Relaxed structures: I41/amd Sn(100) on P42/mnm CrO2(110)

2 cells of Sn(100) on 2 of CrO2(110), with [010] along [001]; the film is strained by −0.1% and −2.2% in the plane and +0.8% along its normal. The learned potential PET-MAD placed the film on the substrate, for up to three pairs of terminations. DFT then relaxed up to 6 Å on each side of the interface, with the rest of the substrate held and the rest of the film rigid, and the same atoms of each slab alone.

The slab of P42/mnm CrO2(110) alone (16 Cr and 32 O atoms), relaxed in r2SCAN+rVV10:
48
Lattice="5.8283 0 0 0 6.2314 0 0 0 25.6" pbc="T T F"
O 0 0 6.897
O 2.914 0 6.897
Cr 1.457 0 8.127
Cr 4.371 0 8.127
O 1.457 1.886 8.127
O 4.371 1.886 8.127
Cr 0 3.116 8.127
Cr 2.914 3.116 8.127
O 1.457 4.346 8.127
O 4.371 4.346 8.127
O 0 0 9.356
O 2.914 0 9.356
O 0 3.116 10.012
O 2.914 3.116 10.012
Cr 0 0 11.242
Cr 2.914 0 11.242
O 1.457 1.23 11.242
O 4.371 1.23 11.242
Cr 1.457 3.116 11.242
Cr 4.371 3.116 11.242
O 1.457 5.002 11.242
O 4.371 5.002 11.242
O 0 3.116 12.472
O 2.914 3.116 12.472
O 0 0 13.128
O 2.914 0 13.128
Cr 1.458 0 14.312
Cr 4.373 0 14.313
O 1.459 1.883 14.358
O 4.372 1.887 14.374
Cr 0.009 3.116 14.388
Cr 2.913 3.116 14.387
O 1.459 4.348 14.358
O 4.372 4.345 14.375
O 0.003 0 15.576
O 2.912 0 15.575
O 0.039 3.116 16.266
O 2.88 3.116 16.276
Cr 0.003 0 17.336
Cr 2.922 0 17.329
Cr 4.386 3.116 17.45
O 1.464 1.189 17.604
O 4.373 1.198 17.565
O 1.464 5.042 17.604
O 4.373 5.033 17.565
Cr 1.479 3.116 17.735
O 0.077 3.116 18.657
O 2.851 3.116 18.681

The strained slab of I41/amd Sn(100) alone (16 Sn atoms), relaxed in r2SCAN+rVV10:
16
Lattice="5.8283 0 0 0 6.2314 0 0 0 22.4" pbc="T T F"
Sn 2.908 1.596 6.882
Sn 2.908 4.71 6.884
Sn 5.822 1.632 7.015
Sn 5.822 4.747 7.014
Sn 5.825 0.171 9.738
Sn 2.91 2.873 9.653
Sn 5.824 3.287 9.738
Sn 2.91 5.99 9.655
Sn 5.823 1.185 12.667
Sn 2.913 1.895 12.665
Sn 5.823 4.301 12.667
Sn 2.913 5.01 12.665
Sn 5.814 0.385 15.567
Sn 2.9 2.71 15.559
Sn 5.814 3.501 15.567
Sn 2.9 5.826 15.559
